Relaxed point defects in Mn6SiGe5Fe4 (Amm2)

Each is one defect in a periodic cell, named by the atoms that it adds and removes. Nearby atoms may have rearranged, and its site needn't be the most stable one. Unless it was free, the lattice is the bulk crystal's, which may come from another functional.

One interstitial H atom (Fe12Ge15HMn18Si3, net moment 85.2 μB), relaxed in r2SCAN with the lattice free:
49
Lattice="0 -12.3622 0 9.7315 -18.5432 -3.5747 14.5947 -37.0865 -0.007" pbc="T T T"
Fe 23.118 -63.843 -3.567
Fe 23.118 -59.785 -3.567
Fe 18.253 -51.483 -3.563
Fe 20.656 -51.475 -3.558
Fe 18.253 -47.42 -3.563
Fe 20.656 -47.428 -3.558
Fe 13.389 -39.122 -3.559
Fe 15.792 -39.125 -3.561
Fe 13.389 -35.057 -3.559
Fe 15.792 -35.054 -3.561
Fe 10.926 -26.748 -3.565
Fe 10.926 -22.707 -3.565
Si 14.596 -37.089 -2.851
Si 19.441 -49.452 -2.848
Si 9.721 -24.727 -2.828
Mn 21.889 -57.103 -2.727
Mn 21.889 -54.163 -2.727
Mn 17.018 -44.741 -2.725
Mn 17.018 -41.8 -2.725
Mn 12.147 -32.354 -2.74
Mn 12.147 -29.463 -2.74
Ge 19.454 -53.211 -2.188
Ge 19.454 -45.692 -2.188
Ge 14.576 -40.855 -2.192
Ge 14.576 -33.324 -2.192
Ge 9.732 -28.479 -2.183
Ge 9.732 -20.976 -2.183
Mn 19.464 -55.633 -1.817
Mn 9.703 -30.908 -1.8
Mn 7.29 -24.727 -1.751
Mn 17.013 -49.452 -1.723
Mn 14.631 -43.271 -1.746
Mn 12.158 -37.089 -1.746
Ge 17.01 -51.919 -1.418
Ge 17.01 -46.984 -1.418
Ge 12.151 -39.56 -1.418
Ge 12.151 -34.619 -1.418
Ge 7.308 -27.188 -1.411
Ge 7.308 -22.267 -1.411
Mn 14.565 -38.561 -0.92
Mn 14.565 -35.618 -0.92
Mn 9.729 -26.185 -0.902
Mn 9.729 -23.269 -0.902
Mn 4.896 -13.864 -0.938
Mn 4.896 -10.867 -0.938
Ge 12.148 -30.908 -0.738
Ge 7.288 -18.546 -0.724
Ge 2.452 -6.184 -0.733
H 3.013 -12.365 -0.025
